Relaxed structures from a DFT study of interstitial H in amorphous Ga2O3

They can include metastable forms and reference structures, such as a clean host or a free molecule. Learned potentials proposed many of the starting structures, and made any amorphous part.

A periodic cell (Ga72HO108, charge -1), relaxed in r2SCAN:
181
Lattice="12.8193 0 0 0 12.8193 0 0 0 12.8193" pbc="T T T"
O 3.795 7.938 0.112
Ga 8.307 9.355 0.125
O 12.045 9.696 0.078
O 10.628 2.29 0.258
Ga 11.505 3.901 0.312
O 2.796 12.653 0.292
O 8.166 3.86 0.476
Ga 6.421 1.713 0.607
O 1.728 9.867 0.59
O 5.721 0.03 0.685
Ga 1.655 1.214 0.734
O 8.168 11.129 0.717
Ga 1.835 4.752 0.925
O 10.503 12.241 0.858
Ga 4.713 6.463 0.995
O 0.489 7.354 0.972
Ga 3.166 10.997 1.065
Ga 11.492 6.848 1.331
O 0.123 0.359 1.417
O 8.653 8.104 1.351
O 2.048 2.89 1.476
O 6.551 5.445 1.5
Ga 11.203 1.107 1.564
O 11.001 5.114 1.661
O 5.756 7.903 1.827
Ga 0.221 9.184 1.759
O 3.37 5.614 1.886
Ga 7.402 7.021 2.002
O 4.82 10.688 2.078
Ga 7.508 3.927 2.235
Ga 9.108 11.987 2.166
O 6.45 2.418 2.279
O 12.062 2.802 2.42
O 11.497 8.212 2.542
O 0.875 5.056 2.598
Ga 5.566 12.352 2.592
O 12.409 10.599 2.834
O 9.869 0.789 2.933
O 4.36 0.983 2.923
O 2.385 11.352 2.865
Ga 1.038 3.058 3.026
O 1.529 8.461 3.036
Ga 0.536 12.2 3.016
Ga 5.399 9.242 3.062
O 7.352 12.21 3.076
O 9.018 3.869 3.278
Ga 10.895 3.984 3.325
O 1.649 0.998 3.443
Ga 1.206 6.669 3.503
O 9.481 10.73 3.502
Ga 5.11 2.562 3.633
O 7.914 6.589 3.74
Ga 10.946 9.553 3.74
Ga 4.158 5.722 3.757
O 6.993 9.397 4.036
Ga 2.352 9.736 4.043
O 3.749 3.751 4.135
O 6.549 4.128 4.087
H 6.043 4.991 4.101
Ga 3.178 12.802 4.077
O 4.082 8.99 4.326
Ga 7.866 11.018 4.477
O 12.447 0.082 4.558
Ga 8.644 5.098 4.637
O 10.528 5.374 4.65
O 2.609 6.303 4.647
O 4.851 11.988 4.563
Ga 9.774 1.277 4.735
Ga 8.116 8.08 4.805
O 11.027 2.688 4.858
O 1.117 3.141 4.877
O 9.932 8.267 4.875
O 0.237 7.012 5.144
O 1.696 10.894 5.22
Ga 0.881 1.274 5.299
O 5.702 1.995 5.322
O 11.612 10.042 5.464
Ga 5.82 0.228 5.724
O 8.458 2.155 5.718
Ga 2.708 3.751 5.672
O 2.54 0.581 5.813
Ga 11.52 6.344 5.844
Ga 11.758 11.83 5.877
O 7.43 12.197 5.854
O 10.083 12.633 5.925
Ga 6.646 3.398 6.156
O 7.792 4.973 6.233
Ga 4.246 8.665 6.164
Ga 1.78 6.861 6.326
O 8.585 9.998 6.295
O 7.301 7.665 6.425
Ga 11.615 3.197 6.503
O 2.428 8.626 6.456
Ga 10.359 9.203 6.576
O 12.333 4.852 6.74
O 5.478 9.877 6.796
O 0.049 1.879 6.936
O 5.269 4.565 6.927
O 2.36 5.107 6.935
Ga 6.377 6.106 7.027
Ga 1.566 10.527 6.982
O 3.252 2.735 7.177
O 10.769 7.423 7.204
Ga 8.798 11.767 7.226
O 4.802 7.281 7.291
O 0.162 11.886 7.258
O 4.975 0.234 7.427
Ga 7.187 9.287 7.4
Ga 3.202 0.903 7.505
Ga 8.831 2.111 7.517
O 7.221 2.864 7.923
O 10.37 3.075 7.894
O 3.111 11.173 7.893
Ga 5.167 11.304 7.945
O 10.432 10.579 7.951
O 0.865 6.879 8.086
Ga 3.682 4.247 8.23
O 8.92 0.452 8.329
Ga 0.582 5.053 8.315
O 7.177 11.097 8.317
O 0.636 9.818 8.497
Ga 0.212 1.263 8.663
Ga 12.042 11.078 8.822
O 6.72 5.829 8.876
O 2.018 0.834 9.012
Ga 10.834 6.826 8.956
Ga 4.275 7.396 9.061
O 11.706 0.111 9.194
O 7.506 8.755 9.17
Ga 6.68 3.978 9.262
O 1.715 4.067 9.334
O 11.706 5.222 9.292
Ga 0.887 8.208 9.357
O 2.872 8.536 9.35
O 4.92 3.356 9.503
O 3.699 5.721 9.452
Ga 3.1 10.328 9.542
Ga 10.903 3.576 9.733
O 4.96 10.592 9.669
Ga 10.049 0.544 9.786
O 12.479 2.602 9.873
O 9.274 6.681 9.879
O 11.786 8.103 9.876
Ga 7.287 7.137 10.102
Ga 6.865 10.317 10.069
O 9.691 2.24 10.32
O 5.396 7.781 10.448
O 2.034 11.256 10.719
O 7.6 3.877 10.818
O 12.115 10.895 10.777
Ga 2.36 0.245 10.863
O 4.206 0.628 10.869
Ga 1.132 3.227 10.946
Ga 4.484 2.465 11.05
O 6.75 11.962 11.022
O 9.61 12.185 11.082
Ga 3.547 5.205 11.198
O 1.12 8.5 11.213
O 3.002 3.455 11.526
O 10.345 4.358 11.577
Ga 9.457 5.979 11.582
Ga 11.24 8.555 11.569
O 1.276 1.446 11.704
O 7.673 6.414 11.845
O 6.845 9.353 11.804
O 9.717 9.616 11.757
Ga 0.789 10.262 11.775
Ga 5.037 8.88 11.935
Ga 5.108 12.136 11.896
Ga 9.03 2.788 12.002
O 5.067 5.568 12.183
O 2.195 5.892 12.232
Ga 10.81 11.17 12.172
Ga 8.128 12.358 12.154
Ga 6.744 4.705 12.309
O 4.256 10.552 12.261
O 5.611 2.931 12.387
O 10.768 6.998 12.443
O 0.379 4.07 12.492
O 8.041 1.278 12.649
Ga 1.946 7.686 12.661

A periodic cell (Ga72HO108, charge -1), relaxed in HSE06:
181
Lattice="12.8193 0 0 0 12.8193 0 0 0 12.8193" pbc="T T T"
O 3.791 7.929 0.096
Ga 8.296 9.372 0.118
O 12.047 9.695 0.067
O 10.623 2.307 0.271
Ga 11.501 3.914 0.305
O 2.8 12.657 0.313
O 8.151 3.857 0.47
Ga 6.425 1.723 0.605
O 1.721 9.88 0.594
O 5.721 0.043 0.685
Ga 1.653 1.212 0.73
O 8.177 11.145 0.704
Ga 1.842 4.749 0.939
O 10.509 12.247 0.852
Ga 4.706 6.459 0.991
O 0.485 7.364 0.96
Ga 3.158 11.001 1.071
Ga 11.494 6.856 1.325
O 8.613 8.118 1.34
O 0.122 0.377 1.431
O 2.035 2.886 1.479
O 6.557 5.457 1.498
Ga 11.201 1.114 1.562
O 11.021 5.121 1.66
O 5.73 7.903 1.841
Ga 0.22 9.186 1.755
O 3.371 5.613 1.887
Ga 7.38 7.037 2.013
O 4.809 10.696 2.088
Ga 7.505 3.941 2.23
Ga 9.114 11.992 2.157
O 6.44 2.441 2.27
O 12.055 2.808 2.436
O 11.488 8.222 2.529
O 0.883 5.06 2.601
Ga 5.566 12.358 2.587
O 12.411 10.6 2.828
O 9.876 0.786 2.933
O 4.372 0.99 2.931
O 2.382 11.35 2.882
Ga 1.026 3.058 3.025
O 1.517 8.452 3.043
Ga 0.536 12.2 3.018
Ga 5.383 9.248 3.07
O 7.351 12.212 3.063
O 9.017 3.904 3.266
Ga 10.889 3.992 3.326
O 1.652 0.992 3.446
Ga 1.216 6.662 3.518
O 9.473 10.733 3.49
Ga 5.119 2.566 3.642
O 7.915 6.607 3.741
Ga 10.937 9.556 3.731
Ga 4.175 5.738 3.771
O 6.982 9.407 4.038
Ga 2.341 9.733 4.043
O 6.559 4.126 4.09
H 6.061 4.983 4.109
Ga 3.186 12.81 4.069
O 3.766 3.752 4.151
O 4.071 8.998 4.335
Ga 7.86 11.025 4.459
O 12.458 0.076 4.564
Ga 8.651 5.123 4.63
O 4.855 12.001 4.559
Ga 9.785 1.272 4.735
O 10.534 5.376 4.659
O 2.611 6.293 4.656
Ga 8.103 8.095 4.81
O 11.02 2.695 4.863
O 1.13 3.131 4.872
O 9.913 8.284 4.869
O 0.245 6.988 5.155
O 1.67 10.857 5.233
Ga 0.892 1.267 5.294
O 5.723 1.995 5.324
O 11.595 10.043 5.451
Ga 5.824 0.228 5.724
O 8.469 2.144 5.716
Ga 2.709 3.758 5.67
O 2.544 0.571 5.81
O 7.431 12.19 5.845
Ga 11.535 6.322 5.862
Ga 11.762 11.822 5.874
O 10.089 12.627 5.919
Ga 6.665 3.401 6.15
O 7.797 4.981 6.22
Ga 4.244 8.655 6.17
Ga 1.784 6.848 6.337
O 8.58 9.996 6.306
O 7.298 7.671 6.427
Ga 11.622 3.182 6.506
O 2.435 8.602 6.476
Ga 10.354 9.2 6.565
O 12.342 4.834 6.754
O 5.468 9.87 6.802
O 0.055 1.866 6.931
O 5.29 4.564 6.933
O 2.377 5.106 6.941
Ga 6.389 6.109 7.03
Ga 1.562 10.515 6.992
O 3.252 2.743 7.176
O 10.775 7.42 7.199
Ga 8.797 11.762 7.216
O 4.813 7.281 7.301
O 0.153 11.867 7.262
O 4.962 0.219 7.416
Ga 7.18 9.293 7.403
Ga 3.204 0.916 7.494
Ga 8.838 2.101 7.51
O 7.243 2.874 7.915
O 10.379 3.053 7.893
O 10.437 10.569 7.944
O 3.106 11.15 7.898
Ga 5.152 11.295 7.944
O 0.862 6.872 8.096
Ga 3.723 4.256 8.208
O 8.93 0.445 8.322
Ga 0.569 5.055 8.338
O 7.163 11.099 8.315
O 0.637 9.814 8.509
Ga 0.21 1.257 8.658
Ga 12.037 11.071 8.822
O 6.737 5.825 8.873
O 2.018 0.827 8.998
Ga 10.83 6.835 8.955
Ga 4.273 7.388 9.065
O 11.708 0.107 9.192
O 7.49 8.761 9.171
Ga 6.691 3.975 9.257
O 11.68 5.219 9.282
O 1.698 4.094 9.365
Ga 0.888 8.205 9.361
O 2.873 8.527 9.356
O 4.936 3.346 9.492
O 3.721 5.706 9.454
Ga 3.092 10.317 9.545
Ga 10.907 3.565 9.728
O 4.949 10.589 9.669
Ga 10.052 0.542 9.78
O 12.485 2.599 9.864
O 9.277 6.705 9.881
O 11.793 8.089 9.893
Ga 7.283 7.141 10.096
Ga 6.846 10.32 10.065
O 9.705 2.235 10.329
O 5.393 7.782 10.447
O 2.04 11.256 10.726
Ga 2.359 0.245 10.843
O 7.605 3.873 10.813
O 12.118 10.901 10.779
O 4.199 0.627 10.877
Ga 4.491 2.461 11.037
Ga 1.13 3.226 10.953
O 6.739 11.958 11.028
O 9.61 12.192 11.08
Ga 3.543 5.191 11.197
O 1.135 8.502 11.212
O 3.01 3.442 11.514
O 10.342 4.364 11.576
Ga 9.454 5.982 11.572
Ga 11.229 8.557 11.574
O 1.286 1.44 11.7
O 7.671 6.404 11.826
O 6.835 9.358 11.8
O 9.718 9.624 11.765
Ga 0.788 10.257 11.774
Ga 5.03 8.882 11.93
Ga 5.102 12.14 11.908
Ga 9.028 2.792 12
Ga 8.126 12.367 12.14
O 5.061 5.556 12.187
O 2.199 5.878 12.241
Ga 10.809 11.174 12.168
Ga 6.743 4.704 12.298
O 4.261 10.554 12.273
O 5.62 2.924 12.367
O 10.749 7.006 12.448
O 0.378 4.062 12.497
O 8.038 1.282 12.641
Ga 1.943 7.672 12.654

A periodic cell (Ga72HO108, charge -1), relaxed in r2SCAN:
181
Lattice="12.8193 0 0 0 12.8193 0 0 0 12.8193" pbc="T T T"
O 3.959 7.903 0.041
Ga 2.004 7.671 0.123
Ga 8.309 9.386 0.111
O 12.081 9.732 0.097
O 10.638 2.32 0.291
Ga 11.541 3.92 0.349
O 2.73 12.586 0.271
O 8.098 3.82 0.524
Ga 6.503 1.745 0.625
O 5.728 0.072 0.667
Ga 1.603 1.15 0.725
O 1.777 9.755 0.651
O 8.138 11.147 0.721
Ga 1.977 4.579 0.875
Ga 4.751 6.407 0.904
O 10.468 12.265 0.854
O 0.323 7.402 1.005
Ga 3.164 10.959 1.066
O 6.584 5.568 1.349
O 0.076 0.349 1.432
Ga 11.395 6.865 1.39
O 8.521 8.203 1.414
O 2.034 2.767 1.485
Ga 11.176 1.122 1.591
O 3.78 5.088 1.738
O 10.999 5.106 1.713
H 2.552 7.169 1.837
Ga 0.114 9.183 1.82
Ga 7.318 7.098 2.071
O 4.817 10.703 2.062
O 5.567 7.725 2.181
Ga 9.078 12.007 2.165
O 6.567 2.321 2.346
Ga 7.309 4.025 2.279
O 12.042 2.825 2.464
O 11.296 8.303 2.5
Ga 5.553 12.384 2.546
O 1.138 4.996 2.554
O 12.315 10.655 2.825
O 4.329 0.978 2.887
O 2.357 11.365 2.874
O 9.834 0.805 2.953
Ga 0.491 12.204 3.03
Ga 1.053 3.068 3.055
Ga 5.331 9.287 3.111
O 7.319 12.239 3.073
O 8.857 3.986 3.32
Ga 10.797 3.962 3.342
Ga 1.634 6.726 3.251
O 1.26 8.583 3.262
O 1.6 0.98 3.478
O 9.428 10.775 3.531
Ga 5.106 2.536 3.585
Ga 4.126 5.116 3.568
O 5.853 4.362 3.688
O 7.85 6.657 3.789
Ga 10.88 9.597 3.757
Ga 3.154 -0.001 4.077
O 3.468 3.447 4.15
O 6.929 9.444 4.084
Ga 2.285 9.801 4.087
O 3.082 6.353 4.443
O 4.022 9.104 4.368
Ga 7.812 11.059 4.472
O 12.382 0.062 4.58
O 4.83 12.022 4.566
Ga 8.686 5.243 4.656
O 10.558 5.404 4.667
Ga 9.714 1.252 4.766
Ga 8.079 8.158 4.842
O 10.908 2.707 4.884
O 0.952 3.102 4.93
O 9.891 8.287 4.891
O 0.498 6.72 5.046
Ga 0.825 1.222 5.31
O 5.711 2.033 5.291
O 1.701 10.967 5.289
O 11.609 10.03 5.468
Ga 5.804 0.256 5.715
O 2.53 0.634 5.819
O 8.397 2.098 5.774
Ga 2.571 3.566 5.76
Ga 11.715 6.291 5.806
Ga 11.731 11.808 5.917
O 7.398 12.197 5.873
O 10.055 12.612 5.955
O 7.614 4.923 6.072
Ga 4.213 8.69 6.168
Ga 6.591 3.34 6.256
Ga 1.885 6.791 6.297
O 8.57 9.982 6.315
O 2.4 8.587 6.429
Ga 11.606 3.164 6.509
O 7.288 7.637 6.451
Ga 10.371 9.169 6.582
O 12.349 4.799 6.795
O 2.397 5.064 6.861
O 5.465 9.847 6.852
O 12.81 1.811 6.957
O 5.229 4.519 6.977
Ga 6.325 6.08 7.011
Ga 1.54 10.518 7.025
O 4.752 7.238 7.223
O 10.918 7.4 7.156
Ga 8.788 11.756 7.239
O 3.214 2.672 7.265
O 0.134 11.861 7.302
O 4.976 0.245 7.423
Ga 7.192 9.272 7.417
Ga 3.164 0.813 7.544
Ga 8.828 2.093 7.558
O 10.351 3.086 7.907
O 3.107 11.207 7.896
O 7.224 2.866 7.98
O 10.437 10.539 7.96
Ga 5.203 11.323 7.95
O 0.942 6.843 8.112
Ga 3.667 4.216 8.255
O 7.179 11.112 8.315
O 8.92 0.435 8.36
Ga 0.582 5.043 8.363
O 0.642 9.77 8.522
Ga 0.196 1.209 8.684
O 6.729 5.823 8.843
Ga 10.904 6.827 8.929
Ga 12.036 11.026 8.865
O 1.992 0.777 9.047
Ga 4.275 7.384 9.015
O 11.701 0.069 9.245
O 7.599 8.785 9.169
O 1.743 4.039 9.333
Ga 6.662 3.989 9.306
O 11.734 5.212 9.335
O 2.906 8.557 9.31
O 3.656 5.734 9.43
Ga 0.949 8.165 9.418
Ga 3.127 10.34 9.542
O 4.906 3.375 9.563
Ga 10.906 3.567 9.746
O 4.98 10.626 9.677
Ga 10.052 0.538 9.814
O 9.315 6.651 9.795
O 12.485 2.594 9.854
O 11.841 8.062 9.928
Ga 7.325 7.147 10.045
Ga 6.907 10.34 10.062
O 5.448 7.829 10.326
O 9.71 2.233 10.354
O 2.041 11.206 10.737
O 7.644 3.888 10.818
O 12.147 10.83 10.788
Ga 2.358 0.195 10.908
O 4.194 0.636 10.897
Ga 1.127 3.189 10.942
O 6.777 11.984 11.011
Ga 4.472 2.472 11.115
O 9.63 12.141 11.077
Ga 3.532 5.223 11.183
O 1.226 8.401 11.294
Ga 9.479 5.987 11.519
O 2.98 3.472 11.576
O 10.355 4.363 11.603
Ga 11.275 8.537 11.616
O 1.259 1.416 11.698
O 7.707 6.444 11.772
Ga 5.061 8.903 11.822
O 6.868 9.37 11.768
O 9.753 9.611 11.795
Ga 0.839 10.16 11.795
Ga 5.138 12.145 11.891
Ga 9.051 2.813 12.043
O 5.117 5.57 12.038
Ga 8.159 12.36 12.15
O 4.281 10.559 12.249
Ga 10.85 11.169 12.188
Ga 6.783 4.733 12.281
O 5.627 2.934 12.419
O 2.278 5.89 12.36
O 0.403 4.039 12.486
O 10.693 7.013 12.479
O 8.085 1.274 12.632

A periodic cell (Ga72HO108, charge -1), relaxed in HSE06:
181
Lattice="12.8193 0 0 0 12.8193 0 0 0 12.8193" pbc="T T T"
O 3.961 7.893 0.032
Ga 2.003 7.663 0.121
Ga 8.303 9.402 0.106
O 12.082 9.732 0.092
O 10.629 2.336 0.303
Ga 11.533 3.931 0.339
O 2.729 12.588 0.286
O 8.085 3.823 0.516
Ga 6.503 1.749 0.621
O 5.729 0.077 0.666
Ga 1.6 1.15 0.72
O 1.775 9.764 0.654
O 8.149 11.162 0.709
Ga 1.975 4.586 0.886
Ga 4.751 6.404 0.899
O 10.476 12.27 0.851
O 0.317 7.41 0.994
Ga 3.159 10.963 1.071
O 6.585 5.582 1.345
O 0.075 0.366 1.447
Ga 11.397 6.871 1.386
O 8.491 8.215 1.401
O 2.015 2.769 1.482
Ga 11.173 1.129 1.59
O 3.776 5.088 1.73
O 11.014 5.112 1.71
H 2.553 7.159 1.821
Ga 0.118 9.179 1.82
Ga 7.304 7.111 2.076
O 4.805 10.707 2.075
O 5.556 7.733 2.186
Ga 9.085 12.01 2.158
O 6.571 2.33 2.336
Ga 7.306 4.034 2.269
O 12.031 2.832 2.477
O 11.297 8.305 2.498
Ga 5.554 12.386 2.541
O 1.142 4.998 2.56
O 12.325 10.65 2.825
O 4.345 0.987 2.89
O 2.354 11.367 2.894
O 9.844 0.799 2.955
Ga 1.035 3.068 3.049
Ga 0.493 12.204 3.033
Ga 5.319 9.288 3.12
O 7.32 12.237 3.059
O 8.857 4.011 3.307
Ga 10.79 3.97 3.342
Ga 1.647 6.721 3.262
O 1.27 8.572 3.256
O 1.605 0.98 3.478
O 9.423 10.774 3.52
Ga 5.126 2.539 3.592
Ga 4.13 5.108 3.553
O 5.856 4.365 3.668
O 7.852 6.673 3.787
Ga 10.875 9.598 3.751
Ga 3.163 0.014 4.064
O 6.923 9.452 4.086
Ga 2.277 9.799 4.092
O 3.494 3.449 4.164
O 3.096 6.344 4.425
O 4.016 9.109 4.382
Ga 7.809 11.065 4.455
O 12.398 0.058 4.587
Ga 8.683 5.257 4.647
O 4.834 12.04 4.559
O 10.554 5.404 4.675
Ga 9.73 1.247 4.767
Ga 8.071 8.169 4.846
O 10.908 2.713 4.888
O 0.969 3.096 4.923
O 9.878 8.299 4.891
O 0.499 6.716 5.065
Ga 0.838 1.221 5.306
O 5.737 2.034 5.294
O 1.668 10.928 5.305
O 11.592 10.033 5.46
Ga 5.81 0.255 5.715
O 2.532 0.617 5.815
O 8.413 2.09 5.773
Ga 2.574 3.588 5.752
Ga 11.717 6.278 5.817
Ga 11.741 11.802 5.916
O 7.401 12.191 5.862
O 10.064 12.606 5.95
O 7.61 4.927 6.057
Ga 4.212 8.678 6.176
Ga 6.602 3.344 6.263
Ga 1.865 6.792 6.328
O 8.569 9.98 6.328
O 7.284 7.642 6.449
Ga 11.612 3.154 6.511
O 2.409 8.565 6.454
Ga 10.368 9.171 6.577
O 12.356 4.788 6.803
O 2.417 5.077 6.857
O 5.458 9.842 6.855
O 12.818 1.805 6.951
O 5.245 4.519 6.989
Ga 6.334 6.083 7.018
Ga 1.537 10.513 7.041
O 4.768 7.24 7.239
O 10.92 7.399 7.155
Ga 8.787 11.751 7.229
O 3.206 2.685 7.256
O 0.126 11.848 7.311
O 4.962 0.231 7.412
Ga 7.184 9.277 7.417
Ga 3.167 0.834 7.531
Ga 8.836 2.084 7.552
O 10.36 3.066 7.907
O 3.106 11.179 7.905
O 7.244 2.873 7.976
O 10.442 10.53 7.959
Ga 5.185 11.313 7.95
O 0.932 6.835 8.131
Ga 3.681 4.223 8.246
O 7.165 11.114 8.312
O 8.932 0.429 8.353
Ga 0.561 5.042 8.386
O 0.642 9.766 8.536
Ga 0.197 1.203 8.678
O 6.747 5.818 8.843
Ga 10.9 6.838 8.931
Ga 12.031 11.022 8.869
O 1.996 0.77 9.032
Ga 4.273 7.377 9.024
O 11.705 0.069 9.248
O 7.58 8.789 9.167
Ga 6.665 3.985 9.302
O 1.733 4.056 9.345
O 11.708 5.21 9.326
O 2.905 8.545 9.325
O 3.672 5.722 9.436
Ga 0.947 8.165 9.43
Ga 3.12 10.327 9.549
O 4.914 3.362 9.55
Ga 10.908 3.556 9.743
O 4.971 10.621 9.678
Ga 10.056 0.535 9.81
O 12.494 2.595 9.842
O 9.317 6.674 9.801
O 11.844 8.051 9.947
Ga 7.321 7.15 10.042
Ga 6.89 10.341 10.056
O 5.446 7.827 10.33
O 9.724 2.228 10.362
O 2.048 11.205 10.746
O 7.64 3.879 10.814
O 12.149 10.837 10.793
Ga 2.358 0.194 10.893
O 4.188 0.632 10.905
Ga 1.128 3.188 10.945
O 6.77 11.978 11.014
Ga 4.477 2.467 11.104
O 9.631 12.15 11.079
Ga 3.528 5.211 11.186
O 1.233 8.406 11.299
Ga 9.476 5.992 11.514
O 2.985 3.46 11.559
O 10.349 4.368 11.6
Ga 11.268 8.539 11.625
O 1.266 1.41 11.692
O 7.704 6.432 11.756
Ga 5.061 8.902 11.825
O 6.864 9.374 11.764
O 9.755 9.618 11.803
Ga 0.838 10.158 11.799
Ga 5.135 12.144 11.898
Ga 9.045 2.816 12.04
O 5.112 5.556 12.041
Ga 8.157 12.368 12.137
Ga 10.849 11.172 12.187
Ga 6.781 4.731 12.27
O 4.289 10.558 12.259
O 5.629 2.924 12.405
O 2.276 5.879 12.36
O 0.397 4.033 12.484
O 10.678 7.019 12.485
O 8.079 1.279 12.621

A periodic cell (Ga72HO108, charge -1), relaxed in r2SCAN:
181
Lattice="12.8193 0 0 0 12.8193 0 0 0 12.8193" pbc="T T T"
O 12.2 9.566 0.125
Ga 8.106 9.52 0.218
O 10.698 2.351 0.297
Ga 11.569 3.99 0.334
O 4.117 7.944 0.293
O 2.792 12.6 0.253
O 8.14 3.873 0.507
Ga 6.502 1.732 0.63
O 1.873 9.772 0.601
O 5.727 0.064 0.677
Ga 1.655 1.164 0.713
O 8.12 11.287 0.717
Ga 1.904 4.676 0.856
O 10.528 12.259 0.876
Ga 4.917 6.356 0.978
Ga 3.226 10.97 1.065
O 6.709 5.704 1.343
O 0.951 7.267 1.3
O 0.134 0.318 1.406
O 2.043 2.808 1.435
O 7.211 8.578 1.491
Ga 11.248 1.144 1.602
Ga 10.466 6.839 1.594
O 3.622 5.288 1.728
O 11.045 5.058 1.773
Ga 8.073 6.972 1.816
Ga 0.248 9.026 1.814
O 4.887 10.632 2.046
Ga 7.293 4.072 2.248
Ga 9.103 12.055 2.168
O 6.566 2.37 2.323
O 12.062 2.754 2.502
O 11.407 8.181 2.472
O 1.1 4.931 2.585
Ga 5.57 12.351 2.574
O 5.215 7.287 2.797
O 12.395 10.56 2.77
O 9.856 0.822 2.95
O 4.356 1.011 2.857
O 2.42 11.396 2.861
Ga 1.083 3.028 3.041
Ga 5.502 9.168 3.012
Ga 0.536 12.147 2.992
O 7.349 12.249 3.093
H 6.013 6.869 3.183
Ga 10.791 3.925 3.332
O 8.821 3.986 3.31
Ga 1.335 6.701 3.255
O 1.441 8.594 3.276
O 1.616 1.007 3.449
Ga 4.012 5.214 3.545
O 9.458 10.721 3.451
Ga 5.083 2.6 3.552
O 5.756 4.434 3.569
O 7.766 6.671 3.741
Ga 10.961 9.573 3.696
Ga 3.179 0.056 4.046
O 3.437 3.499 4.133
Ga 2.424 9.832 4.102
O 6.95 9.448 4.164
O 2.872 6.372 4.412
O 4.16 9.2 4.362
O 12.414 0.022 4.53
Ga 7.865 11.047 4.466
O 4.859 12.072 4.532
Ga 8.64 5.256 4.624
O 10.504 5.405 4.653
Ga 9.706 1.25 4.767
Ga 8.099 8.14 4.822
O 9.916 8.27 4.837
O 10.886 2.712 4.889
O 0.933 3.088 4.932
O 0.377 6.793 5.017
Ga 0.822 1.21 5.282
O 5.723 2.08 5.252
O 1.71 10.978 5.264
O 11.623 10.019 5.434
Ga 5.857 0.296 5.67
Ga 2.543 3.582 5.748
O 2.538 0.652 5.791
O 8.395 2.073 5.797
Ga 11.633 6.298 5.804
Ga 11.758 11.796 5.888
O 7.429 12.203 5.856
O 10.076 12.594 5.923
O 7.579 4.924 6.043
Ga 4.253 8.709 6.133
Ga 1.881 6.813 6.175
Ga 6.582 3.341 6.284
O 8.611 9.992 6.3
O 2.429 8.6 6.383
Ga 11.618 3.167 6.499
O 7.34 7.632 6.45
Ga 10.385 9.178 6.553
O 12.336 4.816 6.764
O 2.366 5.095 6.837
O 12.786 1.78 6.937
O 5.489 9.86 6.857
O 5.235 4.535 7.001
Ga 6.339 6.099 7.015
Ga 1.552 10.527 7
O 3.22 2.694 7.242
O 4.789 7.264 7.213
O 10.894 7.421 7.16
Ga 8.816 11.764 7.228
O 0.135 11.854 7.289
O 4.997 0.275 7.371
Ga 7.212 9.284 7.386
Ga 3.181 0.83 7.511
Ga 8.847 2.091 7.576
O 10.365 3.092 7.91
O 3.114 11.236 7.867
Ga 5.208 11.355 7.904
O 7.243 2.873 7.99
O 10.463 10.532 7.958
O 0.916 6.88 8.072
Ga 3.66 4.233 8.248
Ga 0.605 5.073 8.315
O 7.207 11.148 8.282
O 8.993 0.43 8.363
O 0.661 9.784 8.53
Ga 0.215 1.201 8.667
O 6.749 5.858 8.85
Ga 10.954 6.853 8.933
Ga 12.049 11.008 8.881
O 2.015 0.793 9.02
Ga 4.306 7.408 9.009
O 7.56 8.81 9.146
O 11.769 0.039 9.307
Ga 6.675 4.02 9.297
O 1.763 4.064 9.294
O 11.754 5.216 9.312
O 2.936 8.586 9.251
O 3.7 5.75 9.417
Ga 0.983 8.168 9.397
Ga 3.142 10.367 9.517
O 4.929 3.396 9.554
O 4.987 10.678 9.636
Ga 10.936 3.555 9.735
Ga 10.101 0.498 9.841
O 12.522 2.597 9.83
O 9.346 6.703 9.777
Ga 7.349 7.19 10.046
O 11.867 8.059 9.995
Ga 6.894 10.414 10.011
O 9.755 2.196 10.376
O 5.426 7.807 10.396
O 2.032 11.222 10.707
O 7.707 3.937 10.779
Ga 2.366 0.209 10.882
O 4.202 0.637 10.864
Ga 1.165 3.209 10.917
O 12.112 10.775 10.853
O 6.769 12.067 10.974
Ga 4.501 2.463 11.09
O 9.636 12.054 11.067
Ga 3.614 5.208 11.166
O 1.328 8.416 11.259
O 3.015 3.472 11.53
Ga 9.53 5.982 11.463
O 10.385 4.352 11.569
O 1.285 1.434 11.685
Ga 11.287 8.462 11.711
O 6.885 9.464 11.669
O 7.774 6.496 11.775
Ga 0.866 10.156 11.798
Ga 5.122 8.904 11.886
Ga 5.137 12.165 11.883
Ga 9.111 2.815 12.063
O 5.176 5.552 12.077
O 9.748 9.515 12.144
Ga 8.165 12.42 12.094
Ga 6.855 4.753 12.242
O 4.309 10.555 12.221
O 2.357 5.936 12.276
Ga 10.842 11.113 12.262
O 5.681 2.919 12.375
O 0.426 4.103 12.445
O 10.788 6.892 12.517
O 8.118 1.307 12.656
Ga 2.174 7.725 12.815
